Relaxed structures from a DFT study of Ca on Ga's site at the extrinsic stacking fault on (0001) in GaN (P63mc)

They can include metastable forms and reference structures, such as a clean host or a free molecule. Learned potentials proposed many of the starting structures, and made any amorphous part.

A guest at one site (CaGa131N132, charge -1), relaxed in r2SCAN:
264
Lattice="9.551 -5.5143 0 0 11.0286 0 0 0 28.5262" pbc="T T T"
N 4.776 -2.757 1.937
N 7.96 -2.758 1.937
N 0 0 1.939
N 3.184 0 1.939
N 6.368 0 1.937
N 1.592 2.757 1.939
N 4.775 2.757 1.937
N 7.959 2.757 1.937
N 0.001 5.514 1.937
N 3.184 5.514 1.937
N 6.368 5.514 1.937
N 1.592 8.272 1.937
Ga 6.369 -3.676 2.581
Ga 1.592 -0.919 2.584
Ga 4.776 -0.919 2.583
Ga 7.96 -0.92 2.581
Ga 0 1.838 2.584
Ga 3.184 1.838 2.584
Ga 6.367 1.838 2.581
Ga 1.592 4.595 2.583
Ga 4.776 4.594 2.581
Ga 7.96 4.595 2.583
Ga 0.001 7.353 2.581
Ga 3.183 7.353 2.581
N 6.369 -3.676 4.524
N 1.592 -0.919 4.528
N 4.777 -0.92 4.528
N 7.96 -0.921 4.524
N 0 1.838 4.528
N 3.184 1.838 4.528
N 6.366 1.838 4.524
N 1.592 4.596 4.528
N 4.775 4.594 4.524
N 7.959 4.595 4.528
N 0.001 7.354 4.524
N 3.183 7.354 4.524
Ga 7.96 -2.757 5.176
Ga 0 0 5.177
Ga 3.184 0 5.176
Ga 6.371 0.001 5.171
Ga 9.549 0.002 5.171
Ga 1.592 2.757 5.176
Ga 4.776 2.757 5.176
Ga 7.959 2.754 5.171
Ga 3.186 5.517 5.171
Ga 6.364 5.515 5.171
Ga 1.592 8.272 5.176
Ga 4.777 8.268 5.171
N 7.96 -2.757 7.119
N 3.187 -0.002 7.118
N 6.376 0.001 7.11
N 9.546 0.007 7.11
N 7.956 2.75 7.11
N 1.592 2.76 7.118
N 4.775 2.757 7.119
N 3.189 5.521 7.11
N 6.359 5.515 7.11
N 9.548 5.513 7.118
N 1.592 8.272 7.119
N 4.779 8.264 7.11
Ga 1.592 -0.918 7.772
Ga 4.788 -0.926 7.75
Ga 7.964 -0.919 7.772
Ga 0.001 1.837 7.772
Ga 3.183 1.837 7.772
Ga 6.365 1.835 7.772
Ga 9.55 1.842 7.772
Ga 1.592 4.61 7.75
Ga 4.772 4.595 7.772
Ga 7.947 4.588 7.75
Ga 6.37 7.349 7.772
Ga 3.186 7.356 7.772
N 1.592 -0.914 9.712
N 4.81 -0.939 9.675
N 7.972 -0.922 9.716
N 0.005 1.835 9.712
N 3.179 1.835 9.712
N 6.359 1.828 9.716
N 9.547 1.851 9.716
N 1.592 4.635 9.675
N 4.763 4.593 9.716
N 7.925 4.575 9.675
N 6.376 7.343 9.716
N 3.188 7.365 9.716
Ga 3.222 -0.022 10.343
Ga 1.592 2.801 10.343
Ga 9.513 5.492 10.343
Ga 4.789 -2.758 10.365
Ga 7.97 -2.763 10.368
Ga 6.375 -0.011 10.365
Ga 4.765 2.751 10.368
Ga 7.946 2.756 10.365
Ga 0.006 5.526 10.365
Ga 3.178 5.526 10.365
Ga 6.36 5.503 10.365
Ga 1.592 8.283 10.368
N 3.394 -0.121 12.226
N 1.592 3 12.226
N 9.341 5.393 12.226
N 7.968 -2.762 12.319
N 6.412 -0.015 12.314
N 9.542 0.046 12.314
N 7.925 2.726 12.314
N 4.768 2.752 12.319
N 6.324 5.499 12.314
N 3.193 5.56 12.314
N 4.811 8.241 12.314
N 1.592 8.281 12.319
Ga 3.221 -1.859 12.945
Ga 4.813 0.897 12.945
Ga 0.001 3.719 12.945
Ga 3.184 3.719 12.945
Ga 9.514 3.655 12.945
Ga 7.922 6.412 12.945
Ga 6.378 -1.844 12.956
Ca 1.592 0.919 12.971
Ga 7.96 0.919 12.965
Ga 6.358 3.67 12.956
Ga 1.592 6.445 12.956
Ga 4.776 6.433 12.965
N 7.958 -4.591 14.92
N 6.365 -1.837 14.919
N 9.547 -1.839 14.92
N 4.778 0.924 14.92
N 7.96 0.919 14.927
N 3.189 3.675 14.92
N 6.371 3.678 14.919
N 1.592 6.43 14.919
N 4.776 6.433 14.927
N 0.003 9.187 14.919
N 3.181 9.187 14.92
N 1.592 0.919 15.196
Ga 6.368 -3.674 15.557
Ga 9.545 -3.673 15.608
Ga 4.769 -0.915 15.551
Ga 7.958 -0.921 15.557
Ga 3.19 1.841 15.608
Ga 6.367 1.84 15.557
Ga 1.592 4.588 15.551
Ga 4.778 4.593 15.557
Ga 7.966 4.599 15.551
Ga 0.003 7.352 15.557
Ga 3.182 7.352 15.557
Ga 1.592 10.103 15.608
N 6.363 -3.672 17.52
N 4.772 -0.917 17.517
N 7.953 -0.917 17.52
N 6.373 1.843 17.52
N 1.592 4.59 17.517
N 4.783 4.597 17.52
N 7.963 4.597 17.517
N 0.002 7.345 17.52
N 3.182 7.345 17.52
N 9.526 -3.662 17.572
N 3.209 1.853 17.572
N 1.592 10.08 17.572
Ga 7.944 -2.748 18.175
Ga 0.003 0.002 18.164
Ga 3.181 0.002 18.164
Ga 6.363 0.004 18.152
Ga 9.549 -0.006 18.152
Ga 1.592 2.753 18.164
Ga 4.792 2.766 18.175
Ga 7.966 2.758 18.152
Ga 3.186 5.508 18.152
Ga 6.372 5.519 18.152
Ga 1.592 8.253 18.175
Ga 4.77 8.273 18.152
N 7.951 -2.752 20.13
N 3.185 -0.001 20.123
N 6.366 0.002 20.112
N 9.55 -0.003 20.112
N 1.592 2.758 20.123
N 4.784 2.762 20.13
N 7.962 2.757 20.112
N 3.185 5.512 20.112
N 6.369 5.516 20.112
N 1.592 8.261 20.13
N 4.773 8.271 20.112
N -0.001 11.028 20.123
Ga 9.549 -3.675 20.747
Ga 4.776 -0.919 20.748
Ga 3.187 1.839 20.747
Ga 1.592 4.595 20.748
Ga 7.959 4.595 20.748
Ga 1.592 10.106 20.747
Ga 7.957 -0.916 20.75
Ga 6.372 1.838 20.75
Ga 9.549 1.834 20.75
Ga 4.778 4.599 20.75
Ga 3.186 7.348 20.75
Ga 6.363 7.353 20.75
N 1.592 -0.92 22.704
N 4.777 -0.92 22.703
N 7.959 -0.917 22.705
N -0.001 1.838 22.704
N 3.185 1.838 22.704
N 6.369 1.837 22.705
N 9.55 1.837 22.705
N 1.592 4.597 22.703
N 4.776 4.597 22.705
N 7.958 4.594 22.703
N 3.185 7.351 22.705
N 6.366 7.352 22.705
Ga 4.776 -2.757 23.339
Ga 7.959 -2.757 23.336
Ga 0 0 23.335
Ga 3.184 0 23.335
Ga 6.367 0 23.339
Ga 1.592 2.757 23.335
Ga 4.776 2.757 23.336
Ga 7.96 2.757 23.339
Ga 0 5.514 23.339
Ga 3.184 5.514 23.339
Ga 6.368 5.514 23.339
Ga 1.592 8.271 23.336
N 4.776 -2.757 25.291
N 7.959 -2.757 25.289
N 0 0 25.289
N 3.184 0 25.289
N 6.367 0 25.291
N 1.592 2.757 25.289
N 4.776 2.757 25.289
N 7.96 2.757 25.291
N 0 5.514 25.291
N 3.184 5.514 25.291
N 6.368 5.514 25.291
N 1.592 8.271 25.289
Ga 6.368 -3.676 25.927
Ga 1.592 -0.919 25.926
Ga 4.775 -0.919 25.928
Ga 7.959 -0.919 25.927
Ga 0 1.838 25.926
Ga 3.184 1.838 25.926
Ga 6.368 1.838 25.927
Ga 1.592 4.594 25.928
Ga 4.776 4.595 25.927
Ga 7.96 4.596 25.928
Ga 0.001 7.352 25.927
Ga 3.184 7.352 25.927
N 6.368 -3.676 27.877
N 1.592 -0.919 27.876
N 4.775 -0.919 27.877
N 7.96 -0.919 27.877
N 0.001 1.838 27.876
N 3.184 1.838 27.876
N 6.368 1.838 27.877
N 1.592 4.595 27.877
N 4.776 4.595 27.877
N 7.96 4.595 27.877
N 0 7.352 27.877
N 3.184 7.352 27.877
Ga 4.776 -2.757 28.517
Ga 7.96 -2.758 28.517
Ga 0.001 0 28.518
Ga 3.184 0 28.518
Ga 6.367 0 28.517
Ga 1.592 2.757 28.518
Ga 4.775 2.757 28.517
Ga 7.959 2.757 28.517
Ga 0 5.514 28.517
Ga 3.184 5.514 28.517
Ga 6.368 5.514 28.517
Ga 1.592 8.272 28.517

A guest at one site (CaGa131N132, charge -1), relaxed in r2SCAN:
264
Lattice="9.551 -5.5143 0 0 11.0286 0 0 0 28.5262" pbc="T T T"
N 4.776 -2.757 1.943
N 7.96 -2.758 1.943
N 0.001 0 1.942
N 3.185 0 1.942
N 6.368 0 1.942
N 1.593 2.757 1.942
N 4.776 2.757 1.942
N 7.96 2.757 1.943
N 0.001 5.514 1.943
N 3.185 5.514 1.942
N 6.368 5.514 1.943
N 1.593 8.271 1.943
Ga 6.368 -3.677 2.583
Ga 1.593 -0.919 2.583
Ga 4.776 -0.919 2.583
Ga 7.96 -0.919 2.584
Ga 0.001 1.838 2.583
Ga 3.185 1.838 2.583
Ga 6.368 1.838 2.583
Ga 1.593 4.595 2.583
Ga 4.776 4.595 2.583
Ga 7.96 4.595 2.584
Ga 0.001 7.352 2.583
Ga 3.185 7.352 2.584
N 6.368 -3.677 4.529
N 1.592 -0.919 4.53
N 4.777 -0.919 4.53
N 7.96 -0.92 4.531
N 0.001 1.837 4.53
N 3.185 1.838 4.53
N 6.368 1.837 4.53
N 1.593 4.595 4.53
N 4.776 4.595 4.53
N 7.96 4.595 4.531
N 0.001 7.352 4.529
N 3.185 7.352 4.531
Ga 4.777 -2.757 5.174
Ga 7.96 -2.759 5.174
Ga 0 -0.001 5.176
Ga 3.184 0 5.175
Ga 6.369 -0.001 5.176
Ga 1.593 2.757 5.175
Ga 4.776 2.756 5.175
Ga 7.96 2.756 5.174
Ga 0.002 5.515 5.174
Ga 3.184 5.514 5.176
Ga 6.367 5.515 5.174
Ga 1.592 8.271 5.174
N 4.779 -2.757 7.118
N 7.959 -2.76 7.118
N 3.184 0 7.118
N 6.37 -0.002 7.12
N 1.593 2.756 7.118
N 4.776 2.756 7.118
N 7.96 2.754 7.118
N 0.003 5.515 7.118
N 3.184 5.516 7.12
N 6.366 5.515 7.118
N 9.55 5.513 7.12
N 1.59 8.272 7.118
Ga 6.368 -3.677 7.772
Ga 1.593 -0.92 7.767
Ga 4.776 -0.92 7.767
Ga 7.965 -0.922 7.764
Ga 0.001 1.838 7.767
Ga 3.184 1.838 7.768
Ga 6.368 1.838 7.767
Ga 1.593 4.595 7.767
Ga 4.776 4.595 7.767
Ga 7.955 4.592 7.764
Ga 0.001 7.352 7.772
Ga 3.184 7.357 7.764
N 6.368 -3.677 9.717
N 1.591 -0.918 9.708
N 4.777 -0.918 9.708
N 7.973 -0.927 9.703
N 0.002 1.836 9.708
N 3.184 1.837 9.709
N 6.367 1.836 9.708
N 1.595 4.595 9.708
N 4.774 4.595 9.708
N 7.947 4.587 9.703
N 0.001 7.352 9.717
N 3.184 7.367 9.703
Ga 6.381 -0.008 10.342
Ga 3.184 5.528 10.342
Ga 9.539 5.506 10.342
Ga 4.777 -2.752 10.364
Ga 7.965 -2.761 10.364
Ga 3.184 0.001 10.362
Ga 1.594 2.756 10.362
Ga 4.775 2.756 10.362
Ga 7.955 2.753 10.364
Ga 0.006 5.511 10.364
Ga 6.363 5.511 10.364
Ga 1.592 8.277 10.364
N 7.969 -2.767 12.31
N 4.779 -2.745 12.31
N 3.184 0.004 12.304
N 6.401 -0.02 12.268
N 7.95 2.748 12.31
N 1.597 2.754 12.304
N 4.772 2.754 12.304
N 0.013 5.51 12.31
N 6.356 5.51 12.31
N 9.519 5.495 12.268
N 3.184 5.552 12.268
N 1.589 8.283 12.31
Ga 1.556 0.897 12.939
Ga 4.812 0.897 12.938
Ga 3.184 3.717 12.939
Ga 3.184 -1.826 12.964
Ga 6.381 -1.839 12.96
Ga 7.967 0.907 12.96
Ga 0.012 3.669 12.964
Ga 6.357 3.669 12.964
Ga 9.538 3.675 12.96
Ga 1.598 6.444 12.96
Ga 4.77 6.444 12.96
Ga 7.953 6.422 12.96
N 1.387 0.8 14.822
N 4.982 0.8 14.822
N 3.184 3.913 14.822
N 6.403 -1.869 14.909
N 3.184 -1.829 14.916
N 8.003 0.903 14.91
N 9.517 3.646 14.91
N 0.009 3.671 14.916
N 6.36 3.671 14.916
N 7.916 6.417 14.909
N 1.584 6.478 14.91
N 4.785 6.478 14.91
Ga 9.515 -3.699 15.539
Ga 4.814 -0.94 15.539
Ga 6.404 1.815 15.539
Ga 1.593 4.637 15.539
Ga 4.775 4.637 15.539
Ga 1.555 10.089 15.539
Ga 6.368 -3.677 15.559
Ga 7.97 -0.926 15.553
Ca 3.184 1.837 15.584
Ga 7.949 4.589 15.553
Ga 0.001 7.352 15.559
Ga 3.184 7.364 15.553
N 6.368 -3.677 17.52
N 9.55 -3.674 17.514
N 4.774 -0.922 17.514
N 7.958 -0.918 17.516
N 6.37 1.841 17.514
N 1.589 4.595 17.514
N 4.78 4.595 17.514
N 7.962 4.596 17.516
N 3.184 7.35 17.516
N 0.001 7.352 17.52
N 1.594 10.106 17.514
N 3.184 1.838 17.814
Ga 4.776 -2.757 18.153
Ga 7.96 -2.757 18.153
Ga 0.006 0.003 18.151
Ga 3.184 -0.013 18.205
Ga 6.362 0.003 18.151
Ga 1.581 2.763 18.206
Ga 4.787 2.763 18.206
Ga 7.959 2.757 18.153
Ga 0.001 5.513 18.153
Ga 3.184 5.507 18.151
Ga 6.368 5.513 18.153
Ga 1.593 8.271 18.153
N 7.956 -2.756 20.114
N 0.002 0 20.116
N 6.366 0 20.116
N 9.549 0.003 20.114
N 7.964 2.758 20.114
N 3.184 5.512 20.116
N 6.371 5.517 20.114
N 1.591 8.267 20.114
N 4.777 8.267 20.114
N 3.184 -0.033 20.164
N 1.564 2.773 20.164
N 4.804 2.773 20.164
Ga 6.368 -3.677 20.745
Ga 7.959 -0.919 20.745
Ga 3.184 1.838 20.714
Ga 7.961 4.595 20.745
Ga 0.001 7.352 20.745
Ga 3.184 7.351 20.745
Ga 9.541 -3.678 20.762
Ga 4.783 -0.928 20.762
Ga 6.379 1.837 20.762
Ga 1.588 4.605 20.762
Ga 4.781 4.605 20.762
Ga 1.586 10.1 20.762
N 6.368 -3.677 22.705
N 9.546 -3.68 22.717
N 4.782 -0.923 22.717
N 7.961 -0.92 22.705
N 3.184 1.838 22.696
N 6.374 1.834 22.717
N 1.593 4.602 22.717
N 4.776 4.602 22.717
N 7.958 4.594 22.705
N 0.001 7.352 22.705
N 3.184 7.354 22.705
N 1.586 10.106 22.717
Ga 7.958 -2.757 23.342
Ga 3.184 0.003 23.331
Ga 6.372 -0.002 23.345
Ga 9.55 0.001 23.342
Ga 1.595 2.755 23.331
Ga 4.773 2.755 23.331
Ga 7.962 2.758 23.342
Ga 3.184 5.518 23.345
Ga 6.37 5.515 23.342
Ga 9.548 5.512 23.345
Ga 1.592 8.269 23.342
Ga 4.777 8.269 23.342
N 7.958 -2.756 25.297
N 3.184 0 25.291
N 6.369 -0.001 25.299
N 1.592 2.757 25.291
N 4.776 2.757 25.291
N 7.961 2.758 25.297
N -0.001 5.515 25.297
N 3.184 5.515 25.299
N 6.37 5.515 25.297
N 1.593 8.269 25.297
N 4.776 8.269 25.297
N 0 11.028 25.299
Ga 6.368 -3.677 25.932
Ga 1.594 -0.919 25.927
Ga 4.775 -0.919 25.927
Ga 7.96 -0.919 25.932
Ga 0.001 1.839 25.927
Ga 3.184 1.838 25.925
Ga 6.367 1.839 25.927
Ga 1.592 4.594 25.927
Ga 4.777 4.594 25.927
Ga 7.96 4.595 25.932
Ga 0.001 7.352 25.932
Ga 3.184 7.352 25.932
N 6.368 -3.677 27.884
N 1.593 -0.919 27.881
N 4.776 -0.919 27.881
N 7.96 -0.92 27.884
N 0.001 1.838 27.881
N 3.185 1.838 27.879
N 6.368 1.838 27.881
N 1.592 4.595 27.881
N 4.777 4.595 27.881
N 7.96 4.595 27.884
N 0.001 7.352 27.884
N 3.184 7.352 27.884
Ga 4.776 -2.757 28.52
Ga 7.961 -2.758 28.52
Ga 0.001 0 28.518
Ga 3.184 0 28.518
Ga 6.368 0 28.518
Ga 1.593 2.757 28.518
Ga 4.776 2.757 28.518
Ga 7.959 2.757 28.52
Ga 0.001 5.514 28.52
Ga 3.184 5.513 28.518
Ga 6.368 5.514 28.52
Ga 1.593 8.272 28.52

A guest at one site (CaGa131N132, charge -1), relaxed in r2SCAN:
264
Lattice="9.551 -5.5143 0 0 11.0286 0 0 0 28.5262" pbc="T T T"
N 4.774 -2.757 1.93
N 7.96 -2.758 1.937
N -0.001 0 1.938
N 3.181 -0.002 1.937
N 6.366 0 1.932
N 9.55 -0.001 1.93
N 1.589 2.756 1.937
N 4.775 2.757 1.93
N 7.958 2.759 1.937
N 3.183 5.514 1.932
N 6.368 5.513 1.937
N 1.591 8.273 1.937
Ga 6.365 -3.676 2.579
Ga 1.589 -0.918 2.591
Ga 4.776 -0.921 2.581
Ga 7.959 -0.917 2.581
Ga -0.001 1.835 2.591
Ga 3.185 1.839 2.579
Ga 6.365 1.837 2.581
Ga 1.59 4.597 2.581
Ga 4.773 4.594 2.581
Ga 7.961 4.596 2.591
Ga -0.001 7.35 2.579
Ga 3.185 7.352 2.581
N 6.362 -3.673 4.517
N 1.589 -0.917 4.536
N 4.779 -0.921 4.521
N 7.959 -0.914 4.521
N 0 1.836 4.536
N 3.188 1.841 4.517
N 6.363 1.837 4.521
N 1.591 4.6 4.521
N 4.772 4.593 4.521
N 7.961 4.597 4.536
N 0 7.347 4.517
N 3.187 7.351 4.521
Ga 4.774 -2.756 5.18
Ga 7.951 -2.752 5.168
Ga 0 0 5.212
Ga 3.191 0.004 5.168
Ga 6.367 0 5.177
Ga 7.958 2.749 5.168
Ga 1.599 2.762 5.168
Ga 4.776 2.758 5.18
Ga 0 5.513 5.18
Ga 3.183 5.515 5.177
Ga 6.359 5.519 5.168
Ga 1.592 8.263 5.168
N 4.772 -2.754 7.124
N 7.939 -2.743 7.099
N 3.206 0.011 7.099
N 6.368 0.001 7.116
N 7.958 2.734 7.099
N 1.612 2.771 7.099
N 4.78 2.76 7.124
N 0 5.51 7.124
N 3.184 5.515 7.116
N 6.346 5.526 7.099
N 1.594 8.248 7.099
N 0 0.001 7.171
Ga 6.368 -3.676 7.769
Ga 1.638 -0.945 7.756
Ga 4.781 -0.917 7.777
Ga 7.956 -0.915 7.777
Ga 3.184 1.839 7.769
Ga 6.366 1.834 7.777
Ga 0 1.891 7.756
Ga 1.596 4.6 7.777
Ga 4.771 4.597 7.777
Ga 7.914 4.57 7.756
Ga 3.185 7.348 7.777
Ga 0 7.354 7.769
N 1.825 -1.052 9.632
N 0.001 2.107 9.632
N 7.727 4.462 9.632
N 6.376 -3.68 9.721
N 4.824 -0.93 9.724
N 7.946 -0.871 9.724
N 3.177 1.835 9.721
N 6.334 1.804 9.724
N 1.606 4.644 9.724
N 4.728 4.585 9.724
N 3.219 7.318 9.724
N 0.001 7.363 9.721
Ca 0 0.001 10.318
Ga 4.784 -2.761 10.357
Ga 7.956 -2.71 10.353
Ga 3.226 -0.018 10.353
Ga 6.368 0.001 10.377
Ga 7.922 2.732 10.353
Ga 1.597 2.804 10.353
Ga 4.769 2.754 10.357
Ga 0.001 5.524 10.357
Ga 3.184 5.515 10.377
Ga 6.326 5.496 10.353
Ga 1.63 8.246 10.353
N 4.774 -2.754 12.321
N 7.954 -2.755 12.325
N 3.188 0.006 12.325
N 6.368 0.001 12.336
N 1.599 2.759 12.325
N 4.779 2.76 12.321
N 7.963 2.753 12.325
N 0.001 5.512 12.321
N 3.185 5.515 12.336
N 6.365 5.521 12.325
N 1.59 8.267 12.325
N 0.001 0.001 12.561
Ga 7.959 -4.593 13.002
Ga 3.178 -1.833 12.954
Ga 6.366 -1.839 12.963
Ga 1.595 0.921 13.003
Ga 4.776 0.924 12.963
Ga 7.963 0.919 12.963
Ga 0.001 3.67 12.954
Ga 3.187 3.675 12.963
Ga 6.375 3.681 12.954
Ga 1.59 6.433 12.963
Ga 4.777 6.438 12.963
Ga 0.001 9.19 13.002
N 3.18 -1.835 14.921
N 6.361 -1.836 14.926
N 4.781 0.925 14.926
N 7.962 0.913 14.926
N 0.001 3.672 14.92
N 3.191 3.678 14.926
N 6.372 3.679 14.92
N 1.59 6.428 14.926
N 4.772 6.439 14.926
N 7.937 -4.582 14.968
N 1.615 0.933 14.969
N 0.001 9.165 14.968
Ga 6.355 -3.668 15.576
Ga 1.589 -0.916 15.565
Ga 4.771 -0.914 15.555
Ga 7.959 -0.925 15.555
Ga 0.001 1.834 15.565
Ga 3.197 1.846 15.576
Ga 6.374 1.841 15.555
Ga 1.593 4.59 15.555
Ga 4.781 4.6 15.555
Ga 7.964 4.598 15.565
Ga 0.001 7.338 15.576
Ga 3.178 7.355 15.555
N 6.359 -3.672 17.534
N 1.593 -0.92 17.528
N 4.773 -0.917 17.517
N 7.958 -0.922 17.517
N 0 1.839 17.528
N 3.192 1.843 17.534
N 6.37 1.839 17.517
N 1.592 4.592 17.517
N 4.778 4.597 17.517
N 7.958 4.594 17.528
N 0 7.342 17.534
N 3.181 7.353 17.517
Ga 4.769 -2.754 18.159
Ga 7.957 -2.758 18.157
Ga 0 0 18.158
Ga 3.184 0.002 18.157
Ga 6.367 0 18.151
Ga 1.593 2.756 18.157
Ga 4.782 2.761 18.159
Ga 7.961 2.756 18.157
Ga 0 5.506 18.159
Ga 3.184 5.514 18.151
Ga 6.367 5.516 18.157
Ga 1.59 8.27 18.157
N 7.958 -2.758 20.113
N 3.183 0 20.113
N 6.367 -0.001 20.108
N 1.592 2.756 20.113
N 4.778 2.758 20.113
N 7.959 2.755 20.113
N -0.001 5.51 20.113
N 3.183 5.513 20.108
N 6.366 5.514 20.113
N 1.591 8.27 20.113
N 4.772 8.272 20.113
N -0.001 11.028 20.113
Ga 4.775 -0.919 20.746
Ga 7.957 -0.921 20.746
Ga -0.001 1.837 20.745
Ga 3.184 1.838 20.745
Ga 6.368 1.836 20.746
Ga 1.592 4.594 20.746
Ga 4.775 4.595 20.746
Ga 7.958 4.594 20.745
Ga -0.001 7.35 20.744
Ga 3.182 7.351 20.746
Ga 6.365 7.352 20.744
Ga 1.591 10.108 20.745
N 9.55 -3.677 22.698
N 4.775 -0.92 22.698
N 7.958 -0.92 22.698
N 3.183 1.837 22.697
N 6.366 1.836 22.698
N 9.55 1.836 22.697
N 1.591 4.594 22.698
N 4.774 4.594 22.698
N 7.958 4.594 22.698
N 3.182 7.351 22.698
N 6.366 7.351 22.697
N 1.591 10.108 22.698
Ga 7.958 -2.759 23.335
Ga 3.182 -0.001 23.335
Ga 6.366 -0.001 23.336
Ga 9.55 -0.001 23.335
Ga 1.591 2.755 23.335
Ga 4.774 2.756 23.335
Ga 7.958 2.756 23.335
Ga 3.182 5.513 23.336
Ga 6.366 5.513 23.335
Ga 9.55 5.513 23.335
Ga 1.59 8.27 23.335
Ga 4.774 8.27 23.335
N 7.958 -2.759 25.284
N 3.182 -0.001 25.284
N 6.366 -0.001 25.285
N 9.55 -0.001 25.285
N 1.59 2.755 25.284
N 4.774 2.756 25.285
N 7.958 2.756 25.284
N 3.182 5.513 25.285
N 6.366 5.513 25.284
N 9.55 5.513 25.285
N 1.59 8.27 25.284
N 4.774 8.27 25.285
Ga 9.55 -3.678 25.926
Ga 4.774 -0.92 25.925
Ga 7.958 -0.921 25.925
Ga 3.182 1.837 25.926
Ga 6.366 1.837 25.925
Ga 9.55 1.837 25.926
Ga 1.59 4.593 25.925
Ga 4.775 4.594 25.925
Ga 7.958 4.594 25.926
Ga 3.182 7.351 25.925
Ga 6.366 7.351 25.926
Ga 1.59 10.108 25.926
N 9.55 -3.678 27.873
N 4.773 -0.919 27.871
N 7.958 -0.921 27.872
N 3.182 1.837 27.873
N 6.367 1.838 27.871
N 9.55 1.838 27.873
N 1.591 4.593 27.872
N 4.775 4.595 27.871
N 7.959 4.595 27.873
N 3.181 7.352 27.871
N 6.367 7.351 27.873
N 1.59 10.109 27.873
Ga 7.959 -2.758 28.519
Ga 3.181 -0.002 28.519
Ga 6.366 -0.001 28.515
Ga 9.55 -0.001 28.514
Ga 1.589 2.756 28.519
Ga 4.774 2.756 28.514
Ga 7.958 2.757 28.519
Ga 3.182 5.513 28.515
Ga 6.367 5.513 28.519
Ga 9.55 5.513 28.52
Ga 1.591 8.272 28.519
Ga 4.774 8.271 28.514
